Relaxed point defects in PrRhO3 (Pnma)

Each is one defect in a periodic cell, named by the atoms that it adds and removes. Nearby atoms may have rearranged, and its site needn't be the most stable one. Unless it was free, the lattice is the bulk crystal's, which may come from another functional.

O in place of one Pr atom (O49Pr15Rh16, charge -1, atomic moments summing to 1.9 μB), loosely relaxed in r2SCAN:
80
Lattice="0 0 10.835 -5.8198 -7.8471 5.4175 5.8198 -7.8471 5.4175" pbc="T T T"
Rh -2.899 -3.93 2.726
Pr -0.394 -1.87 2.813
O 1.125 -3.544 3.704
O -1.714 -3.437 4.347
O -0.274 -5.889 4.853
Rh -5.803 -7.846 5.423
Rh -0.014 -3.934 5.397
Pr 3.385 -5.938 5.537
Pr -2.596 -5.9 5.588
O 0.168 -1.964 5.96
O -3.988 -7.653 6.336
O 1.742 -7.438 6.425
O 1.773 -4.364 6.426
O 4.623 -7.519 7.048
O -1.186 -7.473 7.084
O -1.181 -4.312 7.08
O -2.769 -9.809 7.601
O 3.077 -9.82 7.596
Pr 0.373 -5.893 7.971
Rh -2.991 -7.807 8.106
Rh 2.899 -7.845 8.112
Rh 2.913 -3.957 8.139
Pr -0.451 -9.812 8.234
Pr -0.448 -1.97 8.231
O -3.078 -5.885 8.619
O 2.647 -5.902 8.672
O 1.142 -11.365 9.144
O 1.124 -8.247 9.131
O 1.146 -3.539 9.106
O -4.574 -8.36 9.271
O -1.765 -11.429 9.834
O -1.777 -8.257 9.797
O 4.067 -8.198 9.806
O -1.778 -3.534 9.79
O -0.112 -13.743 10.257
O -0.211 -5.898 10.25
Pr -3.316 -9.853 10.731
Pr 2.493 -9.773 10.704
Rh 0.064 -11.798 10.839
Rh -5.783 -7.815 10.825
Rh -0.018 -7.848 10.83
Rh -0.016 -3.942 10.814
Pr -2.544 -5.894 10.875
Pr 3.375 -5.888 10.889
O 0.162 -9.812 11.408
O 0.147 -1.985 11.368
O 1.877 -11.966 11.729
O 1.756 -7.42 11.833
O 1.766 -4.34 11.833
O -4.038 -7.448 11.871
O 4.672 -7.466 12.517
O -1.151 -7.433 12.516
O -1.163 -4.332 12.495
O -1.062 -12.193 12.564
O -2.681 -9.836 12.998
O 3.058 -9.812 13
O -0.452 -13.271 13.194
Pr 0.403 -5.869 13.416
Rh 2.835 -11.812 13.516
Rh 2.898 -7.837 13.521
Rh 2.895 -3.939 13.542
Rh -2.894 -7.862 13.55
Pr -0.363 -9.8 13.704
O -3.084 -5.9 14.123
O 2.735 -5.891 14.105
O -4.662 -8.274 14.558
O 1.144 -8.2 14.558
O 1.246 -11.247 14.688
O -1.742 -11.396 15.229
O -1.737 -8.316 15.203
O 4.058 -8.231 15.197
O -0.132 -13.737 15.778
Pr -3.336 -9.839 16.137
Rh 0.038 -11.809 16.25
Pr 2.525 -9.775 16.163
Rh -0.02 -7.84 16.243
O 0.175 -9.813 16.798
O 1.773 -12.197 17.3
O -1.141 -12.161 17.949
Pr 0.429 -13.747 18.817

O in place of one Pr atom (O49Pr15Rh16, charge -3), loosely relaxed in r2SCAN:
80
Lattice="0 0 10.835 -5.8198 -7.8471 5.4175 5.8198 -7.8471 5.4175" pbc="T T T"
Rh -2.901 -3.951 2.736
Pr -0.408 -1.89 2.826
O 1.138 -3.561 3.701
O -1.728 -3.444 4.362
O -0.316 -5.888 4.857
Rh -0.011 -3.935 5.395
Pr -2.619 -5.893 5.632
Pr 3.515 -5.958 5.747
O 0.177 -1.979 5.982
O -3.977 -7.669 6.325
O 1.733 -7.436 6.439
O 1.758 -4.362 6.421
O 4.637 -7.801 7.065
O -1.183 -7.495 7.076
O -1.178 -4.281 7.069
O -2.767 -9.845 7.568
O 3.033 -9.847 7.621
Pr 0.32 -5.886 7.976
Rh 2.874 -7.864 8.131
Rh -2.985 -7.849 8.104
Rh 2.887 -3.911 8.12
Pr -0.466 -9.812 8.231
Pr -0.469 -1.959 8.234
O -2.854 -5.884 8.58
O 2.589 -5.892 8.64
O 1.142 -11.371 9.12
O 1.117 -3.54 9.121
O 1.103 -8.247 9.151
O -4.571 -8.385 9.27
O -1.745 -11.376 9.797
O -1.769 -8.265 9.81
O 4.059 -8.213 9.825
O -1.765 -3.512 9.799
O -0.087 -13.74 10.198
O -0.198 -5.896 10.263
Pr -3.318 -9.858 10.718
Pr 2.482 -9.777 10.704
Rh 0.043 -11.763 10.819
Rh -5.776 -7.834 10.832
Pr -2.545 -5.894 10.841
Pr 3.406 -5.887 10.836
Rh -0.009 -3.949 10.83
Rh -0.014 -7.838 10.851
O 0.157 -9.793 11.414
O 0.171 -1.997 11.367
O 1.864 -11.949 11.73
O 1.771 -7.398 11.842
O 1.78 -4.361 11.832
O -4.023 -7.453 11.864
O -1.09 -11.963 12.546
O 4.674 -7.453 12.526
O -1.138 -7.418 12.538
O -1.161 -4.358 12.508
O -0.748 -13.341 12.901
O -2.698 -9.801 12.987
O 3.053 -9.768 12.98
Pr 0.442 -5.869 13.447
Rh 2.841 -11.768 13.516
Rh 2.908 -7.8 13.547
Rh -2.892 -7.846 13.554
Rh 2.91 -3.967 13.552
Pr -0.361 -9.811 13.72
O -3.09 -5.904 14.156
O 2.754 -5.883 14.222
O -4.66 -8.273 14.533
O 1.153 -8.195 14.562
O 1.262 -11.226 14.693
O -1.738 -11.379 15.222
O -1.735 -8.318 15.205
O 4.061 -8.228 15.209
O -0.137 -13.739 15.784
Pr -3.334 -9.845 16.127
Rh 0.048 -11.793 16.247
Pr 2.532 -9.768 16.179
Rh -5.791 -7.862 16.24
Rh -0.019 -7.838 16.242
O 0.185 -9.799 16.808
O 1.793 -12.183 17.288
O -1.143 -12.173 17.94
Pr 0.432 -13.741 18.78

O in place of one Pr atom (O49Pr15Rh16, charge -2, atomic moments summing to 0.9 μB), loosely relaxed in r2SCAN:
80
Lattice="0 0 10.835 -5.8198 -7.8471 5.4175 5.8198 -7.8471 5.4175" pbc="T T T"
Rh -2.903 -3.947 2.733
Pr -0.401 -1.901 2.82
O 1.138 -3.565 3.706
O -1.725 -3.44 4.353
O -0.313 -5.888 4.875
Rh -0.016 -3.928 5.397
Pr -2.627 -5.895 5.629
Pr 3.498 -5.946 5.728
O 0.175 -1.96 5.958
O -3.979 -7.673 6.337
O 1.735 -7.442 6.433
O 1.755 -4.35 6.422
O 4.646 -7.768 7.07
O -1.189 -7.497 7.075
O -1.184 -4.28 7.069
O -2.764 -9.843 7.586
O 3.043 -9.845 7.611
Pr 0.322 -5.887 7.974
Rh 2.883 -7.865 8.119
Rh -2.983 -7.843 8.111
Rh 2.886 -3.911 8.12
Pr -0.455 -9.811 8.23
Pr -0.458 -1.961 8.231
O -2.893 -5.885 8.598
O 2.604 -5.896 8.622
O 1.148 -11.368 9.129
O 1.113 -8.237 9.142
O 1.122 -3.545 9.121
O -4.576 -8.375 9.267
O -1.741 -11.389 9.801
O -1.762 -8.265 9.804
O 4.059 -8.199 9.815
O -1.76 -3.516 9.795
O -0.084 -13.742 10.228
O -0.187 -5.895 10.265
Pr -3.308 -9.857 10.714
Pr 2.493 -9.772 10.712
Rh 0.051 -11.764 10.823
Rh -5.778 -7.815 10.816
Rh -0.011 -7.84 10.845
Pr 3.364 -5.888 10.835
Rh -0.007 -3.948 10.829
Pr -2.532 -5.892 10.855
O 0.161 -9.795 11.404
O 0.175 -1.995 11.363
O 1.865 -11.947 11.737
O 1.768 -7.407 11.847
O 1.776 -4.358 11.84
O -4.032 -7.445 11.865
O -1.101 -11.982 12.535
O 4.677 -7.462 12.518
O -1.144 -7.422 12.529
O -1.161 -4.354 12.506
O -0.716 -13.322 12.939
O -2.702 -9.803 12.99
O 3.057 -9.774 12.996
Rh 2.842 -11.776 13.52
Rh 2.911 -7.802 13.549
Pr 0.433 -5.871 13.454
Rh -2.896 -7.849 13.555
Rh 2.913 -3.969 13.556
Pr -0.361 -9.811 13.71
O -3.092 -5.902 14.149
O 2.754 -5.886 14.216
O -4.663 -8.267 14.548
O 1.15 -8.193 14.561
O 1.254 -11.239 14.688
O -1.742 -11.393 15.22
O -1.734 -8.322 15.198
O 4.066 -8.223 15.211
O -0.154 -13.738 15.773
Pr -3.326 -9.848 16.138
Rh 0.044 -11.812 16.236
Pr 2.536 -9.773 16.166
Rh -0.022 -7.845 16.241
Rh -5.791 -7.86 16.253
O 0.181 -9.818 16.788
O 1.783 -12.192 17.288
O -1.141 -12.167 17.937
Pr 0.423 -13.743 18.802

O in place of one Pr atom (O49Pr15Rh16, charge -4, atomic moments summing to 1 μB), loosely relaxed in r2SCAN:
80
Lattice="0 0 10.835 -5.8198 -7.8471 5.4175 5.8198 -7.8471 5.4175" pbc="T T T"
Rh 2.922 -3.944 2.729
Rh -2.908 -3.964 2.776
Pr -0.448 -1.924 2.795
O 1.122 -3.565 3.694
O -1.737 -3.443 4.395
O -0.335 -5.887 4.825
Rh -0.015 -7.817 5.412
Rh -0.014 -3.948 5.393
Pr -2.624 -5.878 5.62
Pr 3.529 -5.943 5.713
O 0.191 -2.005 5.979
O -3.957 -7.67 6.319
O 1.765 -4.37 6.408
O 1.716 -7.386 6.46
O 4.385 -7.997 6.805
O -1.187 -7.45 7.083
O -1.179 -4.299 7.082
O -2.744 -9.826 7.564
O 2.976 -9.85 7.737
Pr 0.355 -5.857 7.993
Rh -2.979 -7.839 8.108
Rh 2.859 -7.828 8.169
Pr -0.456 -1.976 8.24
Pr -0.451 -9.808 8.259
O -2.949 -5.876 8.638
O 2.616 -5.874 8.693
O 1.142 -11.362 9.13
O 1.116 -3.55 9.134
O -4.598 -8.406 9.217
O 1.078 -8.206 9.173
O -1.735 -11.389 9.827
O -1.776 -8.267 9.816
O 4.075 -8.202 9.821
O -1.768 -3.486 9.822
O -0.06 -13.74 10.177
O -0.215 -5.889 10.27
Pr -3.315 -9.874 10.717
Pr 2.467 -9.768 10.682
Rh 0.068 -11.787 10.836
Rh -5.76 -7.877 10.815
Rh -0.01 -3.937 10.837
Rh -0.024 -7.831 10.862
Pr -2.537 -5.875 10.873
Pr 3.433 -5.86 10.876
O 0.164 -9.796 11.421
O 0.203 -1.99 11.362
O 1.883 -11.945 11.746
O -3.987 -7.504 11.847
O 1.773 -7.392 11.824
O 1.803 -4.338 11.833
O 4.687 -7.513 12.519
O -1.132 -7.396 12.545
O -1.025 -12.066 12.552
O -1.148 -4.313 12.569
O -0.709 -13.453 12.91
O -2.644 -9.823 12.961
O 3.062 -9.776 12.957
Pr 0.457 -5.857 13.429
Rh -2.898 -11.774 13.536
Rh 2.853 -11.758 13.541
Rh -2.866 -7.873 13.545
Rh 2.917 -7.813 13.521
Pr -0.325 -9.832 13.719
O -3.097 -5.934 14.15
O 2.778 -5.881 14.191
O -4.622 -8.299 14.521
O 1.156 -8.169 14.562
O 1.318 -11.166 14.74
O 4.099 -8.223 15.128
O -1.687 -11.383 15.238
O -1.705 -8.348 15.196
O -0.1 -13.721 16.127
Pr -3.32 -9.866 16.105
Rh -5.759 -7.854 16.22
Rh 0.093 -11.72 16.279
Pr 2.625 -9.685 16.275
O 0.255 -9.749 16.846
O 1.83 -12.163 17.325
O -1.123 -12.104 17.976
Pr 0.443 -13.753 18.725

O in place of one Rh atom (O49Pr16Rh15, charge -1), loosely relaxed in r2SCAN:
80
Lattice="0 0 10.835 -5.8198 -7.8471 5.4175 5.8198 -7.8471 5.4175" pbc="T T T"
Pr -0.43 -1.902 2.737
O 1.131 -3.495 3.705
O -1.722 -3.477 4.356
O -0.173 -5.872 4.887
Rh 0.019 -3.893 5.421
Rh 0 0 5.412
O -5.794 -7.861 5.51
Pr 3.494 -6.034 5.528
Pr -2.484 -5.865 5.495
O 0.156 -1.95 6.062
O 1.827 -4.349 6.385
O 1.76 -7.476 6.459
O -3.826 -7.442 6.555
O -1.106 -7.465 7.133
O -1.178 -4.334 7.064
O 4.521 -7.444 7.318
O -2.746 -9.81 7.552
O 3.032 -9.798 7.607
Pr 0.427 -5.838 7.931
Rh -2.907 -3.925 8.123
Rh 2.909 -3.928 8.125
Pr -0.411 -9.841 8.204
Rh -2.836 -7.856 8.175
Rh 2.848 -7.845 8.203
Pr -0.46 -1.845 8.392
O -3.072 -5.889 8.683
O 2.677 -5.878 8.733
O -4.655 -8.251 9.14
O 1.133 -3.512 9.129
O 1.17 -11.338 9.162
O 1.112 -8.301 9.21
O -1.729 -11.308 9.781
O -1.699 -8.32 9.847
O -1.771 -3.552 9.812
O 4.019 -8.228 9.875
O -0.225 -5.966 10.161
O -0.074 -13.533 10.327
Pr -3.36 -9.843 10.708
Pr 2.507 -9.821 10.734
Rh -0.002 -7.852 10.832
Rh -0.007 -4.019 10.804
Rh 0.006 -11.686 10.852
Pr -2.51 -5.878 10.941
Pr 3.362 -5.858 10.962
O 0.078 -2.181 11.346
O 0.222 -9.74 11.51
O 1.776 -12.14 11.848
O -4.026 -7.471 11.795
O 1.699 -7.385 11.811
O 1.728 -4.39 11.881
O -1.134 -12.183 12.534
O -1.116 -7.401 12.459
O 4.662 -7.447 12.525
O -1.168 -4.358 12.497
O -2.688 -9.824 12.941
O 3.076 -9.806 12.992
Pr 0.469 -13.841 13.267
Rh -2.857 -7.856 13.468
Rh 2.838 -7.838 13.494
Pr 0.413 -5.861 13.454
Rh -2.909 -3.922 13.537
Rh 2.91 -3.924 13.539
Pr -0.431 -9.856 13.737
O -3.03 -5.895 14.049
O 2.745 -5.883 14.112
O -4.533 -8.229 14.389
O 1.111 -8.232 14.539
O 1.182 -11.361 14.598
O 3.862 -8.232 15.113
O -1.759 -8.218 15.207
O -1.828 -11.349 15.28
O -0.157 -13.745 15.598
Pr -3.488 -9.662 16.135
Rh -0.017 -11.802 16.24
Pr 2.494 -9.818 16.152
Rh 0.001 -7.848 16.251
O 0.182 -9.823 16.774
O 1.723 -12.219 17.303
O -1.13 -12.199 17.957
Pr 0.431 -13.792 18.933

O in place of one Rh atom (O49Pr16Rh15, charge -3), loosely relaxed in r2SCAN:
80
Lattice="0 0 10.835 -5.8198 -7.8471 5.4175 5.8198 -7.8471 5.4175" pbc="T T T"
Pr -0.396 -1.994 2.672
O 1.159 -3.531 3.684
O -1.728 -3.494 4.34
O -0.153 -5.876 4.821
Pr 3.427 -5.904 5.422
Rh 0.01 -3.903 5.397
Pr -2.48 -5.922 5.456
O 0.149 -1.956 6.055
O 1.805 -4.332 6.393
O -3.797 -7.515 6.459
O 1.747 -7.409 6.475
O 5.187 -7.9 6.724
O -1.202 -4.37 7.002
O -1.073 -7.487 7.12
O 4.246 -6.99 7.4
O -2.742 -9.823 7.514
O 3.054 -9.763 7.618
Pr 0.379 -5.819 7.949
Rh -2.809 -7.874 8.141
Rh -2.889 -3.919 8.107
Rh 2.914 -3.932 8.131
Pr -0.432 -9.885 8.203
Rh 2.752 -7.806 8.276
Pr -0.426 -1.789 8.427
O -3.034 -5.894 8.659
O 2.56 -5.848 8.833
O 1.153 -11.417 9.127
O -4.657 -8.282 9.109
O 1.13 -3.506 9.084
O 1.076 -8.442 9.203
O -1.765 -11.393 9.805
O 4.04 -8.25 9.847
O -1.752 -3.529 9.788
O -1.74 -8.379 9.863
O -0.253 -5.982 10.16
O -0.077 -13.636 10.437
Pr -3.373 -9.838 10.694
Pr 2.511 -9.83 10.714
Rh -0.005 -7.886 10.825
Rh -5.804 -7.848 10.803
Rh 0.019 -4.008 10.768
Rh 0.013 -11.708 10.858
Pr -2.507 -5.904 10.924
Pr 3.423 -5.872 10.979
O 0.093 -2.103 11.196
O 0.245 -9.769 11.512
O 1.761 -7.397 11.741
O 1.799 -12.154 11.823
O -4.022 -7.494 11.776
O 1.757 -4.383 11.833
O 4.71 -7.452 12.515
O -1.116 -7.394 12.467
O -1.146 -4.329 12.475
O -1.079 -12.128 12.572
O -2.675 -9.841 12.924
O 3.115 -9.813 12.97
Pr 0.543 -13.905 13.143
Rh -2.862 -7.874 13.445
Pr 0.433 -5.896 13.364
Rh 2.865 -7.85 13.459
Pr -0.407 -9.863 13.725
O -3.02 -5.897 14.014
O 2.754 -5.889 14.018
O -4.549 -8.169 14.472
O 1.136 -8.214 14.511
O 1.265 -11.281 14.641
O 3.935 -8.133 15.106
O -1.727 -8.236 15.172
O -1.795 -11.346 15.268
O -0.112 -13.74 15.543
Pr -3.466 -9.66 16.092
Rh 0.034 -11.801 16.226
Pr 2.584 -9.73 16.151
Rh 0.031 -7.84 16.236
O 0.249 -9.814 16.786
O 1.736 -12.251 17.298
O -1.097 -12.206 17.944
Rh -2.897 -11.776 18.914
Rh 2.913 -11.764 18.927
Pr 0.439 -13.811 19.025

O in place of one Rh atom (O49Pr16Rh15, charge -5), loosely relaxed in r2SCAN:
80
Lattice="0 0 10.835 -5.8198 -7.8471 5.4175 5.8198 -7.8471 5.4175" pbc="T T T"
Pr -0.44 -1.802 2.52
O 1.083 -3.473 3.643
O -1.756 -3.414 4.311
O -0.193 -5.849 4.813
Pr -2.54 -5.63 5.167
Rh -0.034 -7.827 5.44
Rh -0.019 -3.865 5.375
Pr 3.461 -5.98 5.565
O 0.103 -1.937 6.072
O 1.773 -4.336 6.365
O 1.711 -7.417 6.457
O -3.184 -7.145 6.471
O -5.102 -8.305 6.728
O -1.233 -4.352 6.999
O 4.34 -7.4 7.227
O -0.851 -7.692 7.35
O -2.655 -9.792 7.578
O 2.978 -9.752 7.566
Pr 0.355 -5.799 7.943
Rh 2.891 -3.929 8.116
Pr -0.379 -9.926 8.238
Rh -2.66 -7.805 8.222
Rh 2.746 -7.812 8.24
Pr -0.468 -1.8 8.447
O -3.044 -5.869 8.75
O 2.566 -5.857 8.762
O 1.092 -3.523 9.033
O 1.18 -11.493 9.162
O -4.641 -8.236 9.225
O 1.118 -8.497 9.309
O -1.78 -11.425 9.828
O -1.831 -3.615 9.775
O 3.977 -8.177 9.873
O -1.746 -8.451 9.966
O -0.259 -6.071 10.159
O -0.029 -13.683 10.463
Pr -3.43 -9.866 10.655
Rh -0.045 -4.052 10.693
Pr 2.517 -9.783 10.783
Rh 5.796 -7.83 10.819
Rh -0.003 -11.739 10.898
Rh -0.018 -7.929 10.878
Pr 3.376 -5.832 10.931
Pr -2.52 -5.926 10.99
O -0.157 -2.171 10.962
O 0.243 -9.811 11.577
O 1.781 -12.101 11.825
O -4.077 -7.489 11.787
O 1.734 -7.356 11.787
O 1.703 -4.353 11.838
O -1.171 -4.321 12.426
O -1.122 -7.409 12.511
O 4.626 -7.416 12.53
O -1.101 -12.216 12.583
O -2.705 -9.858 12.886
Pr 0.578 -14.101 13.031
O 3.072 -9.788 13.049
Rh -2.897 -7.904 13.418
Pr 0.431 -5.852 13.358
Rh 2.884 -11.792 13.539
Rh 2.823 -7.799 13.507
Rh 2.898 -3.911 13.518
Pr -0.472 -9.865 13.778
O -3.09 -5.899 13.786
O 2.719 -5.854 14.112
O -4.61 -8.128 14.433
O 1.071 -8.189 14.537
O 1.23 -11.264 14.646
O -1.757 -8.268 15.141
O 3.923 -8.104 15.134
O -1.857 -11.351 15.275
O -0.158 -13.733 15.523
Pr 2.55 -9.732 16.101
Rh -0.013 -11.791 16.203
Pr -3.64 -9.39 16.261
O 0.229 -9.807 16.778
O 1.715 -12.198 17.252
O -1.132 -12.206 17.944
Rh 2.904 -11.721 18.865
Pr 0.364 -13.808 19.007

O in place of one Rh atom (O49Pr16Rh15, charge -4, atomic moments summing to 0.9 μB), loosely relaxed in r2SCAN:
80
Lattice="0 0 10.835 -5.8198 -7.8471 5.4175 5.8198 -7.8471 5.4175" pbc="T T T"
Pr -0.432 -1.824 2.555
O 1.094 -3.467 3.65
O -1.756 -3.472 4.331
O -0.149 -5.858 4.815
Pr -2.467 -5.739 5.287
Rh -0.011 -7.834 5.43
Rh -0.005 -3.873 5.382
Pr 3.444 -5.984 5.537
O 0.114 -1.938 6.055
O 1.787 -4.329 6.377
O -5.095 -8.287 6.533
O 1.72 -7.422 6.464
O -3.426 -7.248 6.54
O -1.207 -4.359 7.019
O 4.371 -7.444 7.2
O -0.929 -7.598 7.285
O -2.703 -9.774 7.548
O 3.002 -9.774 7.598
Pr 0.393 -5.809 7.965
Rh 2.902 -3.919 8.12
Pr -0.404 -9.879 8.224
Rh -2.706 -7.811 8.238
Rh 2.773 -7.819 8.233
Pr -0.485 -1.808 8.419
O -3.077 -5.87 8.744
O 2.617 -5.857 8.758
O 1.109 -3.49 9.082
O 1.157 -11.431 9.159
O -4.645 -8.234 9.161
O 1.102 -8.436 9.275
O -1.776 -11.392 9.814
O 4.016 -8.223 9.839
O -1.848 -3.632 9.785
O -1.748 -8.409 9.967
O -0.24 -6.036 10.177
O -0.053 -13.677 10.468
Pr -3.413 -9.855 10.675
Pr 2.504 -9.803 10.742
Rh -0.071 -4.034 10.726
Rh 5.805 -7.831 10.802
Rh -0.004 -11.735 10.881
Rh -0.009 -7.905 10.881
Pr 3.383 -5.824 10.947
Pr -2.52 -5.929 10.982
O -0.244 -2.139 10.993
O 0.241 -9.801 11.555
O 1.78 -12.139 11.815
O -4.068 -7.487 11.792
O 1.744 -7.344 11.776
O 1.719 -4.29 11.817
O -1.11 -7.401 12.533
O 4.647 -7.421 12.507
O -1.182 -4.328 12.454
O -1.116 -12.208 12.571
O -2.69 -9.843 12.903
O 3.063 -9.796 13.009
Pr 0.497 -14.022 13.08
Rh -2.893 -7.892 13.44
Pr 0.445 -5.843 13.36
Rh 2.882 -11.795 13.53
Rh 2.834 -7.806 13.486
Pr -0.443 -9.842 13.764
O -3.08 -5.9 13.912
O 2.743 -5.851 14.085
O -4.604 -8.166 14.434
O 1.095 -8.189 14.536
O 1.235 -11.265 14.642
O 3.927 -8.111 15.113
O -1.779 -8.246 15.189
O -1.831 -11.333 15.268
O -0.164 -13.729 15.525
Pr 2.588 -9.735 16.126
Rh 0.002 -11.788 16.213
Pr -3.615 -9.568 16.153
O 0.25 -9.808 16.786
O 1.695 -12.247 17.294
O -1.127 -12.194 17.945
Rh -2.915 -11.741 18.931
Rh 2.891 -11.747 18.9
Pr 0.373 -13.81 19.024

Pr in place of one O atom (O47Pr17Rh16, charge +1), loosely relaxed in r2SCAN:
80
Lattice="0 0 10.835 -5.8198 -7.8471 5.4175 5.8198 -7.8471 5.4175" pbc="T T T"
Pr -0.433 -1.992 2.827
O 1.163 -3.505 3.713
O -1.794 -3.523 4.444
O -0.219 -5.886 4.839
Pr -2.577 -5.886 5.4
Rh 0.005 -3.936 5.39
Pr 3.469 -5.885 5.492
O 0.166 -1.98 5.97
O 1.854 -7.48 6.342
O 1.853 -4.291 6.344
O -4.124 -7.432 6.402
O -1.173 -7.435 7.048
O -1.173 -4.337 7.048
O 4.701 -7.479 7.083
O -2.672 -9.972 7.481
O 3.056 -9.797 7.546
Pr 0.876 -5.887 7.778
Rh -3.121 -7.908 8.111
Rh 2.97 -7.871 8.106
Rh 2.877 -11.694 8.173
Pr -0.454 -9.752 8.223
Pr -0.454 -2.02 8.222
O 2.999 -5.885 8.643
Pr -1.742 -5.884 8.693
O 1.124 -11.31 9.136
O 1.124 -8.127 9.114
O 1.123 -3.646 9.114
O -4.791 -8.265 9.166
O -1.738 -11.309 9.757
O 4.045 -8.257 9.803
O -1.878 -8.073 9.894
O -1.877 -3.696 9.894
O -0.079 -13.732 10.279
O -0.152 -5.884 10.356
Pr -3.352 -9.8 10.67
Pr 2.469 -9.767 10.733
Rh -0.002 -11.736 10.813
Rh -0.002 -0.034 10.811
Rh 5.779 -7.861 10.851
Rh -0.002 -7.838 10.87
Rh -0.002 -3.93 10.87
Pr 3.358 -5.885 10.958
O 0.153 -9.801 11.397
O 0.153 -1.969 11.397
Pr -2.525 -5.885 11.513
O 1.695 -12.187 11.823
O 1.762 -7.418 11.832
O 1.762 -4.351 11.832
O -4.138 -7.489 11.93
O -1.119 -12.138 12.502
O 4.647 -7.396 12.512
O -1.112 -7.492 12.623
O -1.111 -4.277 12.622
O 3.15 -9.645 12.895
O -2.764 -9.822 12.963
Pr 0.4 -13.733 13.435
Rh -2.85 -11.747 13.524
Rh 2.699 -11.707 13.53
Rh 2.924 -7.805 13.52
Pr 0.511 -5.885 13.455
Rh 2.924 -3.966 13.521
Rh -2.943 -7.924 13.59
Pr -0.434 -9.78 13.662
O -3.097 -5.885 13.976
O 2.74 -5.885 14.191
O 1.162 -8.265 14.546
O 1.03 -11.352 14.585
O -4.696 -8.311 14.552
O -1.774 -11.362 15.221
O 4.082 -8.311 15.173
O -1.794 -8.249 15.278
O -0.111 -13.733 15.716
Pr 2.468 -9.817 16.088
Pr -3.35 -9.85 16.152
Rh 0.005 -7.837 16.224
Rh -0.039 -11.757 16.269
O 0.166 -9.791 16.806
O 1.683 -12.129 17.349
O -1.172 -12.219 17.931
Pr 0.345 -13.732 18.854

Pr in place of one O atom (O47Pr17Rh16, charge +3), loosely relaxed in r2SCAN:
80
Lattice="0 0 10.835 -5.8198 -7.8471 5.4175 5.8198 -7.8471 5.4175" pbc="T T T"
Pr -0.411 -1.906 2.88
O 1.243 -3.423 3.795
O -1.778 -3.472 4.459
O -0.09 -5.865 4.943
Rh 0.022 -3.859 5.425
Pr 3.2 -5.861 5.556
Pr -2.437 -5.834 5.561
O 0.219 -1.885 5.929
O -4.025 -7.567 6.266
O 1.718 -7.448 6.48
O 1.734 -4.257 6.453
O 4.511 -7.533 6.969
O -1.113 -7.5 7.079
O -1.109 -4.225 7.072
O -2.697 -9.82 7.532
O 3.054 -9.794 7.665
Rh -2.89 -7.881 8.006
O -3.13 -5.866 7.953
Rh -2.868 -11.715 8.124
Pr -0.374 -9.768 8.131
Rh 2.845 -7.839 8.149
Pr 0.335 -5.858 8.072
Rh 2.868 -3.884 8.121
Rh 2.918 -11.721 8.215
Pr -0.422 -2.021 8.163
O 2.661 -5.86 8.605
O -4.738 -8.021 9.022
O 1.109 -11.359 9.093
O 1.086 -8.205 9.188
O 1.09 -3.543 9.174
O -1.737 -11.201 9.738
O 4.001 -8.254 9.816
O -1.886 -7.898 9.884
O -1.915 -3.837 9.924
Pr -4.011 -5.911 10.011
O -0.254 -13.721 10.382
O 0.003 -5.869 10.385
Pr 2.44 -9.786 10.739
Pr -3.263 -9.694 10.747
Rh -0.03 -0.081 10.742
Rh -0.052 -11.671 10.769
Rh 5.71 -7.817 10.785
Rh 0.012 -7.839 10.891
Pr 3.221 -5.848 10.888
Rh 0.013 -3.898 10.892
O 0.104 -9.779 11.405
O 0.106 -1.962 11.4
O 1.709 -12.024 11.764
Pr -1.941 -5.86 11.758
O 1.768 -7.451 11.885
O -4.07 -7.373 11.899
O 1.776 -4.261 11.876
O -1.231 -12.066 12.458
O 4.642 -7.404 12.463
O -0.948 -7.608 12.785
O -0.949 -4.131 12.787
Pr 0.273 -13.792 12.864
O -2.727 -9.787 13.022
O 3.051 -9.761 13.005
Rh 2.809 -11.695 13.503
Rh 2.945 -7.854 13.537
Rh -2.895 -7.873 13.624
Pr 0.68 -5.861 13.613
Pr -0.398 -9.827 13.706
O -3.072 -5.874 14.121
O 2.921 -5.858 14.108
O -4.709 -8.259 14.485
O 1.267 -8.335 14.646
O 4.099 -8.368 15.139
O -1.782 -11.325 15.188
O -1.743 -8.302 15.259
O -0.401 -13.703 15.414
Rh -0.048 -11.746 16.128
Pr -3.364 -9.812 16.121
Pr 2.619 -9.849 16.23
Rh 0.029 -7.876 16.25
O 0.266 -9.842 16.717
O 1.757 -12.224 17.298
O -1.175 -12.148 17.913
Pr 0.35 -13.706 18.935
